Relaxed structures: P21/c BaO2H2(10-1) on P-3m1 CaI2(0001)

1 cell of BaO2H2(10-1) on 4 of CaI2(0001), with [010] along [1-100]; the film is strained by −0.6% and −3.6% in the plane and +2.0% along its normal. The learned potential PET-MAD placed the film on the substrate, for up to three pairs of terminations. DFT then relaxed up to 6 Å on each side of the interface, with the rest of the substrate held and the rest of the film rigid, and the same atoms of each slab alone.

The interface (24 Ba, 12 Ca, 48 H, 24 I and 48 O atoms), relaxed in r2SCAN+rVV10:
156
Lattice="0 7.7468 0 -8.9453 0 0 0 0 53.76" pbc="T T F"
I -6.711 1.289 6.752
I -2.238 1.289 6.752
I -4.475 5.162 6.752
I -0.002 5.162 6.752
Ca -6.713 3.868 8.518
Ca -2.24 3.868 8.518
Ca -4.476 7.742 8.518
Ca -0.004 7.742 8.518
I -4.473 2.583 10.295
I -0.001 2.583 10.295
I -6.71 6.456 10.295
I -2.237 6.456 10.295
I -6.709 1.291 13.759
I -2.236 1.291 13.759
I -4.473 5.165 13.759
I 0 5.165 13.759
Ca -4.473 0 15.539
Ca 0 0 15.539
Ca -6.709 3.873 15.539
Ca -2.236 3.873 15.539
I -4.473 2.582 17.318
I 0 2.582 17.318
I -6.709 6.456 17.318
I -2.236 6.456 17.318
I -4.512 5.204 20.475
I -8.942 5.423 20.739
I -2.03 1.139 20.888
I -6.98 1.125 20.953
Ca -2.231 3.909 22.116
Ca -6.751 3.909 22.171
Ca -4.479 7.726 22.271
Ca -0.002 0.111 23.672
I -4.49 2.631 23.917
I -0.045 3.154 24.209
I -2.521 6.199 24.228
I -6.397 6.211 24.359
H -4.049 0.398 25.538
O -0.036 0.195 25.897
H -8.714 1.074 26.218
O -4.103 0.531 26.486
O -3.813 3.828 27.153
H -2.053 6.805 27.193
H -7.518 0.034 27.306
Ba -5.877 2.29 27.357
O -8.538 2.825 27.375
Ba -2.089 1.791 27.584
Ba -8.652 5.425 27.628
Ba -4.672 6.202 27.863
H -3.347 3.942 28.005
O -7.019 7.544 28.108
O -1.987 6.693 28.153
H -8.534 2.487 28.289
H -2.132 4.972 28.916
H -8.617 0.678 28.951
O -6.307 4.325 29.036
O -4.285 1.537 29.416
O -2.198 4.115 29.369
O -0.164 1.183 29.621
H -6.959 4.774 29.605
H -4.359 0.624 29.746
O -8.498 5.588 30.318
O -4.445 6.602 30.507
H -6.798 3.004 30.579
H -3.222 1.636 30.823
Ba -1.751 7.055 30.831
Ba -6.912 0.039 30.955
Ba -4.367 3.927 31.057
H -8.043 5.495 31.182
Ba -0.569 3.181 31.271
H -4.475 6.918 31.43
O -6.822 2.722 31.512
O -2.759 1.73 31.688
H -6.956 4.489 32.269
H -4.33 0.93 32.369
O -2.108 5.114 32.538
O -6.993 5.368 32.685
O -0.054 0.143 32.787
O -4.933 0.4 32.931
H -2.712 4.59 33.106
H -0.096 1.023 33.2
O -4.285 3.794 33.777
O -0.231 2.809 33.944
H -2.6 6.384 34.001
H -7.873 -0.001 34.206
Ba -6.473 2.357 34.21
Ba -2.688 1.587 34.394
Ba -0.122 5.498 34.467
H -3.854 3.892 34.665
Ba -5.279 6.207 34.667
H -0.295 2.548 34.883
O -2.585 6.66 34.939
O -7.463 7.703 35.099
H -0.123 0.792 35.726
H -2.631 4.879 35.706
O -6.875 4.301 35.925
O -2.878 4.017 36.088
O -4.733 1.498 36.192
O -0.733 1.216 36.356
H -7.489 4.728 36.548
H -4.984 0.636 36.571
O -0.145 5.565 37.178
O -5.027 6.602 37.343
H -7.306 2.961 37.392
H -3.752 1.625 37.617
Ba -2.333 7.06 37.609
Ba -7.492 0.019 37.809
Ba -4.921 3.932 37.891
Ba -1.134 3.163 38.068
H -8.676 5.515 38.069
O -7.38 2.707 38.333
H -5.016 6.889 38.279
O -3.321 1.722 38.504
H -7.517 4.489 39.077
H -4.892 0.93 39.176
O -2.67 5.114 39.346
O -7.554 5.368 39.492
O -0.615 0.143 39.595
O -5.495 0.4 39.738
H -3.273 4.59 39.913
H -0.657 1.023 40.007
O -4.846 3.794 40.584
O -0.799 2.784 40.771
H -3.091 6.406 40.871
Ba -7.046 2.337 41
H -8.496 7.718 40.953
Ba -3.261 1.596 41.245
Ba -0.693 5.448 41.341
Ba -5.825 6.177 41.405
H -4.401 3.877 41.458
H -0.815 2.517 41.709
O -3.127 6.693 41.802
O -8.041 7.648 41.827
H -0.768 0.714 42.599
H -3.268 4.912 42.558
O -7.435 4.262 42.728
O -3.338 4.004 42.896
O -5.443 1.466 43.002
O -1.306 1.211 43.239
H -5.388 0.554 43.343
H -7.882 4.809 43.388
O -5.454 6.58 44.005
O -0.641 5.726 44.183
H -7.987 3.009 44.272
Ba -7.845 0.168 44.406
H -4.231 1.577 44.465
Ba -2.93 7.034 44.517
Ba -5.518 3.761 44.759
H -8.87 5.543 44.831
Ba -1.685 3.276 44.912
H -5.856 6.351 44.866
O -8.011 2.613 45.16
O -3.713 1.696 45.281
O -7.279 5.751 45.782
O -3.411 4.976 46.08
H -7.476 5.335 46.623
H -3.599 4.977 47.025

The strained slab of P21/c BaO2H2(10-1) alone (24 Ba, 48 H and 48 O atoms), relaxed in r2SCAN+rVV10:
120
Lattice="0 7.7468 0 -8.9453 0 0 0 0 35.84" pbc="T T F"
H -4.058 0.429 7.029
H -0.409 7.527 7.215
O -4.225 0.561 7.965
O -0.488 7.425 8.167
O -3.89 3.861 8.79
O -8.564 2.902 8.924
H -7.728 0.007 9.136
Ba -5.926 2.272 9.124
H -1.826 6.867 9.174
Ba -2.096 1.729 9.266
H -3.353 3.97 9.595
Ba -4.715 6.27 9.573
Ba -8.765 5.347 9.656
H -8.575 2.502 9.812
O -7.063 7.576 9.833
O -2.192 6.711 10.07
H -8.621 0.726 10.691
H -2.252 4.982 10.725
O -6.319 4.324 10.824
O -4.313 1.498 11.121
O -2.167 4.072 11.066
O -0.185 1.246 11.336
H -6.885 4.81 11.45
H -4.357 0.601 11.498
O -8.517 5.633 12.23
O -4.486 6.595 12.271
H -6.807 3.023 12.359
H -3.232 1.651 12.572
Ba -1.787 7.103 12.649
Ba -6.926 0.072 12.717
Ba -4.361 3.936 12.813
Ba -0.578 3.191 13.049
H -8.063 5.551 13.101
H -4.518 6.903 13.197
O -6.822 2.74 13.291
O -2.795 1.764 13.447
H -6.96 4.501 14.052
H -4.334 0.943 14.151
O -2.112 5.127 14.321
O -6.997 5.381 14.467
O -0.058 0.156 14.57
O -4.937 0.413 14.713
H -2.716 4.603 14.888
H -0.1 1.036 14.983
O -4.289 3.807 15.559
O -0.235 2.822 15.726
H -2.604 6.397 15.783
H -7.877 0.012 15.988
Ba -6.476 2.369 15.992
Ba -2.692 1.6 16.177
Ba -0.126 5.511 16.249
H -3.858 3.905 16.448
Ba -5.283 6.22 16.45
H -0.299 2.561 16.665
O -2.589 6.673 16.722
O -7.467 7.716 16.881
H -0.128 0.805 17.509
H -2.635 4.892 17.488
O -6.88 4.314 17.707
O -2.882 4.03 17.87
O -4.737 1.511 17.975
O -0.737 1.229 18.138
H -7.493 4.74 18.331
H -4.988 0.649 18.354
O -0.149 5.578 18.961
O -5.032 6.615 19.126
H -7.31 2.974 19.175
H -3.756 1.638 19.399
Ba -2.337 7.073 19.392
Ba -7.496 0.032 19.591
Ba -4.925 3.945 19.673
Ba -1.138 3.176 19.851
H -8.68 5.527 19.851
O -7.384 2.72 20.116
H -5.02 6.902 20.061
O -3.325 1.735 20.287
H -7.521 4.501 20.859
H -4.896 0.943 20.959
O -2.673 5.127 21.128
O -7.558 5.381 21.275
O -0.619 0.156 21.377
O -5.499 0.413 21.52
H -3.277 4.603 21.696
H -0.661 1.036 21.79
O -4.85 3.807 22.367
O -0.803 2.797 22.554
H -3.095 6.419 22.654
H -8.5 7.731 22.736
Ba -7.05 2.35 22.783
Ba -3.265 1.609 23.027
Ba -0.697 5.461 23.124
H -4.405 3.89 23.241
Ba -5.829 6.19 23.187
H -0.819 2.53 23.492
O -3.131 6.705 23.584
O -8.045 7.661 23.61
H -3.272 4.925 24.341
H -0.772 0.727 24.382
O -7.439 4.275 24.511
O -3.342 4.017 24.678
O -5.447 1.479 24.785
O -1.31 1.224 25.021
H -5.392 0.567 25.126
H -7.886 4.822 25.171
O -5.458 6.592 25.787
O -0.645 5.739 25.965
H -7.99 3.022 26.055
Ba -7.849 0.181 26.189
H -4.235 1.59 26.247
Ba -2.934 7.047 26.299
Ba -5.522 3.774 26.541
H -8.874 5.556 26.613
H -5.86 6.364 26.648
Ba -1.689 3.289 26.694
O -8.014 2.626 26.942
O -3.717 1.709 27.064
O -7.283 5.764 27.565
O -3.415 4.988 27.862
H -7.48 5.348 28.406
H -3.603 4.99 28.808
